Relaxed structures: HfNb on amorphous Al2O3

The learned potential PET-MAD made the oxide and the electrode by melting and quenching. DFT then relaxed the atoms toward forces of 0.1 eV/Å.

A periodic stack of oxide and electrode (Al58Hf30Nb30O87), relaxed in r2SCAN:
205
Lattice="10.5 0 0 0 10.5 0 0 0 27.4276" pbc="T T T"
Al 2.959 9.366 0.002
O 8.754 2.545 0.08
Al 2.335 6.367 0.065
O 4.29 10.398 0.153
Al 1.424 3.144 0.314
O 0.678 6.807 0.317
O 8.93 5.918 0.432
O 6.332 6.824 0.416
O 8.766 8.496 0.415
Al 8.265 10.29 0.407
O 3.191 2.636 0.568
Al 4.569 1.478 0.661
O 0.804 1.461 1.135
O 0.017 4.02 1.057
Al 5.019 5.907 1.166
Al 7.365 7.906 1.321
O 1.973 9.222 1.38
O 6.829 9.542 1.427
Al 10.352 5.733 1.645
O 3.393 6.41 1.584
O 8.492 0.779 1.916
Al 9.054 2.515 1.864
O 5.675 1.56 2.028
O 7.701 3.541 2.465
O 5.698 5.172 2.568
Al 6.791 0.22 2.728
Al 0.617 0.996 2.825
O 1.034 6.32 2.899
O 7.326 7.186 2.936
Al 7.556 5.277 3.09
O 9.294 5.53 3.113
Al 1.921 9.405 3.053
Al 6.313 2.718 3.229
Al 2.712 6.549 3.226
O 10.213 2.396 3.331
O 0.174 9.854 3.413
O 2.245 0.649 3.541
O 5.926 9.55 3.927
O 2.764 8.178 3.974
O 7.042 1.362 4.134
O 5.024 3.306 4.258
Al 5.096 5.106 4.291
O 3.264 5.272 4.277
Al 10.424 6.158 4.325
Al 6.513 7.909 4.313
O 7.019 4.902 4.734
O 5.258 6.784 4.905
Al 10.378 3.041 4.995
O 0.611 4.668 5.087
O 10.088 7.651 5.064
Al 10.257 9.352 5.09
Al 2.305 0.833 5.338
O 4.081 1.027 5.516
Al 5.262 10.182 5.472
O 8.8 2.846 5.694
Al 7.736 1.384 5.806
O 1.058 1.971 5.78
Al 2.727 8.319 5.841
O 1.528 9.719 5.794
O 8.919 10.264 5.801
Al 4.804 2.638 5.888
Al 2.282 4.946 5.852
O 7.077 8.118 5.96
O 2.139 6.715 6.188
O 4.38 8.86 6.215
Al 7.543 4.189 6.295
O 3.526 3.717 6.439
O 6.548 0.18 6.546
O 6.463 2.746 6.471
Al 5.65 7.224 6.686
Al 7.948 9.249 7.103
O 8.84 4.955 7.276
O 6.374 5.565 7.303
Nb 0.751 1.924 7.984
O 8.4 7.724 8.16
Hf 2.119 6.716 8.3
Nb 1.347 9.794 8.262
Hf 2.932 3.661 8.448
Hf 10.464 4.509 8.528
Al 7.938 5.95 8.478
Nb 4.3 8.829 8.616
Nb 6.143 0.318 8.684
Hf 5.03 5.725 8.995
Nb 8.917 0.74 9.185
Nb 10.205 8.081 9.3
Nb 3.174 0.776 9.487
Hf 7.1 8.29 9.87
Nb 5.475 2.36 10.255
Nb 0.436 0.354 10.819
Hf 1.275 2.981 10.867
Hf 2.248 8.649 10.92
Hf 8.798 3.082 10.984
Nb 1.985 5.724 10.978
Hf 6.885 5.287 11.183
Hf 9.732 6.061 11.242
Nb 7.626 0.511 11.494
Nb 4.02 4.23 11.496
Nb 5.191 9.975 11.454
Hf 4.706 7.185 11.608
Nb 9.494 9.092 11.946
Hf 3.142 1.12 12.425
Nb 7.318 7.658 12.817
Hf 6.122 2.69 13.09
Hf 10.33 1.625 13.379
Nb 0.774 4.418 13.384
Nb 1.367 9.387 13.491
Hf 2.636 6.503 13.691
Hf 8.402 4.633 13.932
Nb 5.446 5.779 13.986
Nb 7.266 10.127 14.047
Hf 10.09 7.193 14.115
Nb 3.178 3.164 14.201
Hf 4.602 8.743 14.475
Nb 5.189 0.982 15.241
Nb 2.228 0.442 15.287
Hf 9.76 9.958 15.586
Hf 8.001 2.037 15.699
Hf 7.468 6.991 15.805
Nb 0.354 2.692 16.017
Hf 5.605 3.924 16.046
Nb 2.628 4.747 16.048
Nb 10.267 5.442 16.201
Hf 1.776 8.127 16.168
Hf 4.579 6.74 16.822
Nb 3.239 2.092 17.048
Hf 7.151 9.812 17.041
Hf 4.052 9.786 17.382
Hf 1 0.252 17.901
Hf 9.616 7.784 17.895
Hf 8.304 4.31 18.019
Nb 1.839 6.156 18.122
Nb 9.048 1.539 18.339
Hf 6.144 2.004 18.262
Nb 0.887 3.478 18.373
Nb 4.007 4.168 18.533
O 4.786 5.739 19.792
O 5.338 3.101 19.914
O 7.891 4.968 20.028
O 2 6.944 19.968
O 9.613 7.796 20.039
Al 6.41 5.779 20.493
Al 7.674 0.866 20.646
Al 3.364 6.148 20.748
O 6.735 7.511 20.711
Al 9.34 4.127 20.836
Al 0.507 7.079 20.869
Al 8.327 8.25 21.203
O 0.022 5.436 21.419
O 7.898 9.877 21.466
Al 5.652 3.152 21.615
Al 5.489 8.438 21.7
O 4.897 10.043 21.683
O 4.05 7.384 21.818
O 6.979 2.003 22.013
O 5.925 4.924 22.137
O 2.63 5.365 22.177
O 1.146 7.901 22.273
O 9.057 3.671 22.522
O 4.368 2.392 22.652
Al 1.01 5.015 22.845
O 8.919 7.604 22.78
Al 4.324 0.54 22.889
Al 2.681 7.076 23.12
O 6.253 7.805 23.166
Al 8.093 2.518 23.331
Al 5.654 6.15 23.463
O 2.629 0.839 23.551
Al 2.807 2.641 23.573
O 1.231 3.382 23.556
Al 10.48 7.704 23.719
O 1.136 6.322 24.066
O 3.012 8.642 24.12
Al 7.772 7.736 24.205
O 0.225 9.522 24.173
O 9.382 1.594 24.267
O 4.106 6.357 24.286
Al 1.912 9.961 24.428
O 5.2 0.556 24.464
O 7.804 9.544 24.607
O 6.933 2.68 24.701
Al 0.015 2.932 24.828
O 6.869 6.163 24.819
Al 5.248 2.253 24.908
Al 9.324 10.39 24.856
O 3.736 3.187 24.98
O 9.353 7.477 25.238
Al 4.13 7.832 25.252
O 9.768 4.288 25.503
Al 6.308 10.044 25.461
O 5.586 8.537 25.75
O 0.992 2.258 26.168
O 1.927 10.189 26.198
Al 6.458 5.696 26.441
O 9.675 0.014 26.606
O 7.13 0.611 26.636
Al 7.214 2.47 26.585
O 5.342 2.45 26.726
Al 3.776 3.76 26.689
O 3.139 7.72 26.705
O 7.285 4.256 26.805
Al 9.667 7.282 26.937
Al 0.715 0.697 26.984
O 2.242 4.666 27.021
O 4.806 5.155 26.989
Al 9.068 4.29 27.068

A periodic stack of oxide and electrode (Al58Hf30Nb30O87), relaxed in r2SCAN:
205
Lattice="10.5 0 0 0 10.5 0 0 0 27.5921" pbc="T T T"
O 9.761 1.01 0.022
O 2.216 4.606 0.106
O 6.926 2.418 0.261
O 2.203 1.88 0.414
O 6.73 7.498 0.574
O 2.051 9.87 0.617
Al 8.077 1.159 0.801
Al 2.062 8.01 0.898
Al 0.114 9.949 0.891
O 3.978 8.013 0.986
O 4.951 3.545 1.228
Al 6.805 4.063 1.182
O 0.092 3.239 1.312
Al 1.36 4.478 1.539
O 0.276 8.274 1.558
Al 2.224 0.806 1.754
O 8.486 0.495 2.322
O 2.341 6.85 2.269
Al 6.959 7.071 2.324
O 0.653 0.411 2.418
O 0.069 5.41 2.404
O 6.434 5.412 2.384
O 7.857 3.476 2.461
Al 3.977 3.327 2.694
Al 9.568 3.875 2.693
Al 10.294 7.148 2.807
Al 3.953 7.65 2.785
O 3.501 1.488 2.868
O 2.487 4.253 2.919
O 5.767 8.064 3.147
O 8.534 7.181 3.151
Al 9.764 0.845 3.462
O 3.41 9.161 3.654
O 9.964 2.584 3.874
Al 6.905 4.357 3.945
Al 2.068 5.86 3.857
Al 4.034 0.285 4.035
O 5.008 3.698 4.116
O 3.746 6.502 4.24
O 0.735 7.193 4.281
O 8.75 4.837 4.406
O 5.761 0.19 4.488
Al 6.152 8.931 4.668
O 9.586 0.065 4.973
O 6.606 5.919 5.003
Al 8.291 6.638 5.008
O 7.369 2.823 5.163
Al 9.099 3.276 5.242
O 7.692 8.438 5.308
O 1.484 5.202 5.48
Al 4.999 6.442 5.513
Al 3.202 8.785 5.479
O 3.199 0.087 5.613
Al 6.463 1.413 5.715
Al 4.284 3.627 5.775
O 4.909 8.228 5.754
O 2.652 2.923 6.11
Al 0.73 6.752 6.056
Al 8.633 9.742 6.1
O 4.967 2.077 6.353
O 9.466 6.72 6.366
O 2.055 7.949 6.46
O 10.098 3.262 6.646
O 4.488 5.158 6.604
Al 3.334 1.399 6.737
O 7.306 0.321 6.779
Al 1.334 4.021 6.855
O 9.114 9.431 7.75
O 3.046 1.158 8.388
Hf 9.335 3.584 8.57
Nb 9.349 6.449 8.58
Nb 2.346 7.776 8.601
Al 7.67 10.439 8.61
Hf 4.097 5.586 8.681
Nb 1.092 5.296 9.345
Hf 10.371 9.207 9.331
Hf 3.23 2.855 9.556
Hf 5.101 8.171 9.931
Nb 2.91 10.175 9.875
Nb 7.019 5.79 10.213
Nb 6.686 3.266 10.298
Nb 0.61 2.063 10.41
Nb 8.815 1.204 10.799
Hf 5.809 0.755 11.284
Nb 2.666 7.266 11.323
Hf 7.931 8.618 11.257
Nb 10.353 7.022 11.373
Hf 9.211 4.308 11.46
Nb 4.6 4.387 11.462
Hf 1.639 4.532 12.095
Hf 0.768 9.888 12.1
Hf 2.912 1.789 12.222
Hf 3.837 9.466 12.576
Hf 5.63 6.872 12.715
Nb 0.096 2.101 13.122
Nb 7.978 1.347 13.356
Hf 6.8 4.037 13.432
Nb 8.322 6.718 13.601
Nb 6.542 9.511 13.768
Nb 3.751 4.965 13.911
Hf 1.238 7.394 13.938
Hf 4.924 1.508 14.301
Hf 10.092 4.648 14.39
Nb 2.043 0.096 14.589
Hf 9.407 9.361 14.604
Nb 2.171 3.143 15.02
Nb 4.016 7.867 15.027
Nb 5.913 5.795 15.825
Hf 10.033 1.502 16.059
Nb 6.862 8.229 16.111
Hf 7.238 0.67 16.208
Nb 2.176 5.758 16.16
Nb 4.792 3.408 16.511
Hf 7.857 3.894 16.503
Hf 9.581 6.694 16.451
Nb 1.597 8.69 16.526
Nb 4.537 10.125 16.61
Nb 2.336 1.271 16.932
Nb 0.21 4.038 17.302
Hf 9.527 9.541 17.724
Hf 4.241 7.141 17.846
Hf 2.729 4.017 18.403
Nb 7.551 6.859 18.426
Al 4.579 1.617 18.555
Hf 1.094 6.842 18.624
Hf 8.159 1.785 18.753
Nb 2.755 9.728 18.79
Hf 6.148 9.423 18.949
Hf 5.994 4.553 19.001
Hf 0.784 1.675 19.27
Nb 9.053 4.675 19.276
O 7.039 0.532 20.218
O 7.653 8.459 20.232
O 1.77 0.063 20.328
O 4.546 1.853 20.433
O 2.149 3.078 20.387
Al 8.544 9.973 20.808
O 4.92 4.422 20.901
O 4.953 9.691 20.987
Al 9.106 2.605 21.232
Al 5.644 0.788 21.272
Al 3.72 3.178 21.329
Al 7.455 6.938 21.283
O 0.241 1.803 21.513
O 9.875 4.261 21.547
Al 0.677 0.052 21.65
O 5.597 7.075 21.73
O 10.122 9.153 21.696
Al 1.023 3.572 21.846
O 2.392 4.65 22.241
O 7.305 5.268 22.199
Al 5.566 5.397 22.18
Al 4.701 8.491 22.201
O 8.236 10.325 22.599
O 6.05 1.43 22.818
O 8.404 2.65 22.892
O 8.069 7.611 22.884
O 3.937 2.879 23.157
Al 8.46 4.414 23.206
O 3.224 8.628 23.236
Al 9.262 8.886 23.29
O 1.165 0.091 23.358
O 0.904 2.962 23.649
Al 7.719 1.17 23.664
Al 3.282 4.445 23.7
O 5.611 8.898 23.703
O 4.84 5.313 23.797
Al 1.74 9.082 24.075
Al 5.081 1.948 24.256
O 9.739 5.071 24.28
Al 7.022 8.037 24.273
Al 0.476 1.395 24.351
O 0.252 8.189 24.358
Al 4.193 9.396 24.715
O 9.312 0.94 24.781
Al 0.648 4.22 24.818
O 7.429 4.375 24.813
O 4.016 0.677 24.87
O 2.232 4.995 25.026
O 8.294 9.043 24.957
O 6.582 1.155 25.131
Al 5.795 5.069 25.331
O 6.691 6.787 25.502
O 2.578 9.403 25.595
O 5.029 3.384 25.731
O 1.327 1.42 25.868
Al 8.832 4.692 25.91
Al 0.101 7.699 26.104
Al 8.937 10.297 26.124
O 5.222 9.035 26.208
O 10.261 3.615 26.254
Al 5.978 0.129 26.446
Al 2.808 0.567 26.493
O 4.485 6.123 26.509
O 9.348 6.483 26.47
Al 2.74 5.743 26.581
O 1.656 7.17 26.892
O 10.136 9.208 26.871
Al 7.694 6.694 26.965
O 4.589 0.937 27.289
Al 5.178 2.591 27.336
Al 5.096 7.643 27.29
O 7.515 10.377 27.261
Al 0.537 2.343 27.356
O 7.554 4.96 27.364

A periodic stack of oxide and electrode (Al58Hf30Nb30O87), relaxed in r2SCAN:
205
Lattice="10.5 0 0 0 10.5 0 0 0 27.5412" pbc="T T T"
O 6.154 10.305 0.191
O 0.647 0.446 0.313
O 8.42 1.688 0.424
O 5.737 7.221 0.451
Al 6.487 5.66 0.646
Al 6.713 8.653 0.585
Al 9.37 6.839 0.744
Al 2.222 1.14 1.201
Al 3.411 5.764 1.165
Al 9.972 1.373 1.266
O 4.988 4.793 1.345
Al 1.87 8.487 1.398
Al 7.251 0.749 1.556
O 7.961 6.084 1.698
O 0.383 7.38 1.666
O 3.285 2.459 1.928
O 6.16 1.988 2.088
O 0.845 2.183 2.092
Al 4.896 3.133 2.226
O 2.165 4.882 2.209
O 3.097 7.368 2.154
O 7.214 9.423 2.156
O 2.169 10.072 2.245
O 8.973 0.806 2.59
Al 0.917 6.007 2.771
Al 2.049 3.129 3.102
O 9.882 5.294 3.194
Al 8.137 5.79 3.446
Al 7.263 8.982 3.825
O 4.534 3.632 3.922
Al 3.182 7.495 3.97
Al 2.053 10.466 3.998
O 7.336 7.218 4.142
O 1.526 6.845 4.221
Al 9.342 0.768 4.285
O 2.68 1.597 4.279
O 7.903 4.254 4.34
O 1.18 3.917 4.568
Al 9.8 4.102 4.618
O 0.363 10.313 4.621
O 4.483 6.494 4.666
O 2.978 9.095 4.699
O 5.779 9.158 4.768
O 7.928 10.337 4.817
O 9.562 2.337 5.09
Al 4.141 2.124 5.227
O 6.029 2.008 5.335
Al 4.553 4.801 5.268
Al 5.848 7.524 5.559
Al 6.23 0.216 5.679
Al 7.05 3.447 5.721
Al 0.637 6.592 5.727
O 9.704 5.538 5.766
O 3.503 3.604 6.141
O 4.312 0.532 6.207
Al 1.802 4.03 6.31
O 6.015 4.837 6.26
O 10.158 7.96 6.282
Al 0.235 9.633 6.317
Al 3.467 9.427 6.5
O 1.751 5.759 6.768
O 7.246 7.44 6.759
O 4.553 7.994 6.81
Al 9.649 2.195 6.956
O 1.803 9.659 7.029
O 9.777 0.385 7.088
O 8.004 2.919 7.111
O 0.661 3.106 7.241
Al 8.977 6.659 7.155
O 6.485 10.227 7.34
Al 7.159 8.782 8.126
Hf 6.455 5.752 8.363
Hf 4.813 0.568 8.536
Nb 1.359 6.321 8.927
Hf 4.326 7.839 8.922
Hf 9.806 0.354 9.202
Nb 2.285 9.795 9.245
Hf 7.99 2.859 9.296
Hf 0.5 3.422 9.398
Nb 9.048 5.681 9.704
Hf 3.465 4.966 10.026
Nb 7.156 0.213 10.495
Nb 5.235 2.581 10.511
Hf 7.189 7.908 10.628
Nb 2.725 1.875 10.652
Hf 10.357 8.25 10.762
Nb 6.531 4.844 11.155
Nb 4.389 9.952 11.223
Nb 2.481 7.714 11.417
Nb 9.882 1.585 11.663
Hf 0.803 5.478 11.78
Nb 4.899 6.938 12.049
Nb 8.995 3.859 12.151
Nb 7.029 1.73 12.477
Hf 1.531 10.449 12.52
Hf 4.117 4.212 12.707
Hf 8.875 9.709 13.025
Hf 8.112 6.565 13.143
Nb 6.152 9.266 13.2
Hf 1.463 2.942 13.336
Hf 4.271 1.362 13.565
Nb 0.638 7.935 13.84
Nb 3.439 8.921 13.932
Hf 6.844 3.868 14.329
Nb 2.251 5.943 14.4
Nb 9.646 1.966 14.585
Nb 9.835 4.813 14.691
Hf 5.146 6.689 14.968
Nb 7.293 0.832 15.115
Nb 3.295 3.641 15.348
Hf 7.629 8.48 15.57
Hf 2.3 0.885 15.806
Hf 10.262 9.803 16.153
Nb 4.866 9.87 16.218
Nb 10.345 6.875 16.289
Nb 7.561 5.63 16.422
Hf 2.619 7.891 16.546
Hf 5.489 2.397 16.651
Nb 0.824 3.643 16.688
Nb 8.478 2.854 17.12
Hf 4.279 5.196 17.353
Hf 7.353 0.071 17.928
Nb 8.519 7.634 18.074
Hf 5.639 7.818 18.082
Hf 0.366 1.216 18.519
Hf 3.032 2.733 18.498
Nb 1.788 5.821 18.559
Hf 2.887 10.005 18.555
Nb 9.724 5.201 18.676
Hf 6.711 4.39 18.816
Nb 0.396 8.491 18.825
O 8.742 1.486 18.884
O 6.866 0.024 20.215
O 5.521 8.156 20.317
Al 8.266 9.294 20.363
O 2.631 6.01 20.507
Al 8.076 1.517 20.581
O 6.79 2.898 20.604
O 3.326 9.518 20.623
O 4.558 1.049 20.676
O 6.718 5.382 20.726
Al 2.393 7.841 20.721
O 3.438 3.294 20.787
O 9.512 5.391 20.877
Al 2.77 0.892 20.998
O 0.956 1.295 21.032
Al 9.819 7.193 20.973
Al 5.207 9.87 20.951
Al 5.103 2.633 21.105
Al 0.201 10.045 21.077
Al 6.531 7.049 21.228
O 9.031 0.144 21.301
Al 8.074 4.325 21.324
O 9.068 2.814 21.422
O 8.097 7.842 21.418
Al 2.626 4.653 21.614
Al 0.203 2.583 21.961
O 0.979 4.183 22.19
O 2.76 7.638 22.534
O 0.024 6.986 22.693
O 0.697 9.628 22.736
O 2.842 0.885 22.839
O 5.273 9.979 22.787
O 5.256 2.512 22.866
Al 10.131 5.291 22.927
O 5.872 6.91 22.903
O 8.27 4.983 23.003
O 3.67 5.023 23.064
Al 4.09 6.765 23.364
Al 1.251 8.049 23.549
Al 4.449 1.044 23.624
O 0.255 1.959 23.579
Al 1.397 0.384 23.79
Al 4.697 3.798 23.993
Al 7.028 5.896 23.955
Al 5.484 9.141 24.397
O 5.866 4.846 24.642
O 10.417 4.782 24.656
O 3.739 2.553 24.788
O 1.954 9.284 24.808
O 1.646 6.785 24.927
O 4.273 7.787 24.85
O 4.785 0.118 25.145
Al 0.115 2.93 25.061
O 7.015 8.867 25.071
O 8.235 6.489 25.151
O 1.291 1.084 25.493
Al 8.481 8.255 25.692
O 9.983 9.11 25.689
O 9.023 3.162 25.813
Al 8.938 5.017 25.94
Al 2.752 7.834 25.856
Al 2.595 2.196 26.018
O 1.491 3.591 26.146
Al 1.243 5.451 26.081
Al 0.897 9.926 26.313
O 6.056 2.272 26.497
Al 5.135 0.855 26.728
Al 7.612 2.829 26.856
O 7.507 4.632 27.13
O 10.156 5.77 27.067
O 2.684 6.113 27.115
O 2.08 8.787 27.241
O 3.364 1.202 27.274
O 8.329 8.053 27.507

A periodic stack of oxide and electrode (Al58Hf30Nb30O87), relaxed in r2SCAN:
205
Lattice="10.5 0 0 0 10.5 0 0 0 26.9437" pbc="T T T"
O 5.828 6.754 0.094
Al 7.611 7.302 0.181
O 8.096 0.78 0.297
Al 4.897 5.272 0.549
O 5.048 3.396 0.607
O 6.729 9.034 0.828
O 3.554 8.702 0.931
O 3.18 5.693 1.011
O 4.479 0.81 1.127
Al 1.953 7.794 1.144
Al 5.199 8.12 1.104
Al 2.815 10.391 1.091
Al 0.771 2.405 1.171
Al 6.718 3.448 1.221
O 0.544 6.589 1.172
O 1.413 3.988 1.32
O 1.256 9.416 1.692
O 2.124 1.456 1.905
O 8.241 7.245 1.937
Al 8.438 1.06 1.973
O 6.283 4.976 1.964
O 9.936 2.012 2.318
O 6.959 2.051 2.291
Al 1.955 5.347 2.393
Al 9.841 6.528 2.502
O 8.788 9.938 2.508
Al 5.479 1.066 2.558
Al 7.33 8.784 2.645
O 5.734 7.562 2.695
O 2.392 7.178 2.925
Al 10.45 9.424 2.963
O 6.08 10.075 3.142
Al 2.821 2.472 3.228
O 3.092 4.231 3.349
Al 6.428 6.085 3.347
O 0.369 5.292 3.427
O 10.014 7.857 3.642
O 4.373 1.791 3.717
Al 0.007 1.695 3.981
O 0.284 10.484 4.29
O 1.589 2.284 4.458
O 7.876 5.872 4.468
O 7.407 8.493 4.533
Al 2.892 7.654 4.563
O 5.384 5.477 4.693
Al 5.952 9.503 4.848
O 9.013 1.619 4.867
Al 3.799 4.775 4.899
O 4.269 8.8 5.008
Al 8.833 7.518 5.068
Al 0.793 5.316 5.161
O 2.528 5.979 5.267
O 6.349 3.049 5.399
Al 4.868 1.87 5.487
O 6.165 0.61 5.594
Al 6.943 4.746 5.709
O 1.959 8.543 5.839
Al 9.795 0.189 5.942
O 10.228 6.517 5.851
Al 7.635 1.932 5.972
O 3.741 3.341 5.96
O 9.59 8.92 6.147
O 3.41 0.88 6.229
O 0.77 3.891 6.204
Al 1.997 2.267 6.312
Al 3.385 9.524 6.535
Al 0.471 7.943 6.587
O 8.4 3.644 6.712
O 0.635 1.072 6.802
O 8.43 0.733 7.051
Al 10.075 3.775 7.545
Nb 5.775 6.461 7.62
Hf 4.576 3.644 8.1
O 0.758 7.469 8.248
Nb 4.255 0.819 8.505
Hf 7.58 4.511 8.56
Hf 7.807 0.107 8.823
Hf 0.744 1.095 8.919
Hf 2.593 6.636 8.851
Hf 5.078 8.532 8.85
Nb 1.865 3.614 9.149
Nb 7.742 7.536 9.624
Hf 10.489 8.899 9.62
Nb 10.088 5.975 9.871
Nb 2.886 9.63 9.94
Nb 5.186 5.602 10.008
Nb 6.638 2.468 10.413
Nb 9.615 3.22 10.392
Hf 3.575 2.043 10.889
Hf 5.789 10.212 11.079
Nb 2.151 4.83 11.183
Nb 8.847 0.687 11.485
Nb 7.915 5.245 11.474
Nb 3.781 7.404 11.608
Nb 1.315 7.306 11.824
Hf 1.419 10.227 12.243
Hf 6.387 7.471 12.259
Hf 9.251 8.235 12.314
Nb 0.674 2.523 12.443
Hf 5.173 4.429 12.432
Nb 5.958 1.709 13.006
Nb 10.259 5.264 13.064
Hf 8.334 3.029 13.424
Hf 4.161 9.569 13.633
Hf 3.186 2.121 13.779
Nb 7.212 9.763 13.904
Hf 2.533 5.049 14.055
Hf 9.98 0.631 14.303
Nb 4.823 6.698 14.505
Nb 1.735 7.87 14.54
Hf 7.812 6.027 14.663
Hf 5.503 3.753 15.177
Hf 0.532 3.1 15.354
Hf 9.508 8.611 15.596
Hf 2.102 0.087 15.697
Nb 5.088 0.76 15.772
Nb 7.768 0.927 15.921
Hf 0.345 5.91 16.104
Nb 6.456 8.624 16.118
Hf 8.268 3.651 16.595
Nb 3.752 8.097 16.552
Nb 2.907 2.695 16.916
Nb 3.221 5.329 16.87
Hf 5.964 5.77 17.079
Hf 10.285 0.798 17.569
Nb 8.476 6.77 17.7
Hf 1.247 8.378 17.736
Nb 5.294 2.63 17.777
Hf 3.744 0.023 18.337
Nb 6.825 0.483 18.5
Nb 8.541 9.183 18.525
Hf 5.763 8.226 18.892
O 8.995 5.938 19.54
O 10.343 0.867 19.755
Al 3.393 2.409 19.885
Al 10.159 7.298 19.948
O 1.179 8.455 20.188
Al 1.241 10.329 20.194
O 2.961 0.583 20.292
O 7.544 0.935 20.428
O 7.883 3.296 20.644
Al 8.965 4.613 20.616
O 8.951 8.493 20.631
Al 9.196 1.886 20.695
O 10.317 3.444 20.681
O 4.939 2.985 20.773
O 5.985 7.984 20.934
Al 6.515 2.293 20.982
O 2.667 3.617 21.016
O 0.672 6.156 21.055
Al 1.159 4.374 21.311
Al 2.034 7.396 21.536
Al 7.529 8.533 21.643
Al 4.232 4.458 21.661
O 3.348 6.076 21.688
O 3.47 8.51 21.669
O 5.79 5.487 21.885
Al 4.763 7.176 22
O 1.334 10.48 22.031
O 8.877 5.356 22.205
Al 3.075 10.087 22.349
O 9.312 1.222 22.434
O 6.524 2.038 22.774
Al 7.277 5.714 22.827
O 7.079 9.72 22.891
O 0.883 4.657 23.021
Al 10.364 6.154 23.001
O 7.621 7.405 23.019
O 4.057 0.81 23.129
O 1.006 7.601 23.121
Al 0.341 0.781 23.22
Al 7.729 0.807 23.212
O 4.429 3.922 23.406
Al 4.961 2.245 23.611
O 5.173 7.126 23.816
O 1.106 2.162 24.088
O 2.996 9.316 24.071
Al 6.616 8.362 24.219
Al 5.052 5.358 24.403
Al 0.465 3.806 24.472
O 6.879 5.074 24.48
O 9.693 5.998 24.614
Al 1.428 8.67 24.561
O 0.572 10.277 24.671
O 8.009 0.794 24.921
O 9.298 3.363 24.87
Al 4.153 10.431 24.866
O 5.684 9.606 25.25
O 4.936 1.629 25.273
Al 8.373 4.784 25.491
Al 1.424 1.24 25.599
O 7.811 8.367 25.635
O 1.076 4.876 25.787
O 4.113 5.039 25.83
Al 8.757 2.014 26.038
O 1.24 7.757 26.078
O 2.803 0.264 26.237
Al 0.065 6.351 26.223
Al 7.26 10.036 26.207
O 2.585 2.71 26.352
O 0.057 1.773 26.636
Al 2.503 4.472 26.701
Al 4.176 2.057 26.778
O 7.829 3.441 26.806
O 8.783 5.972 26.787
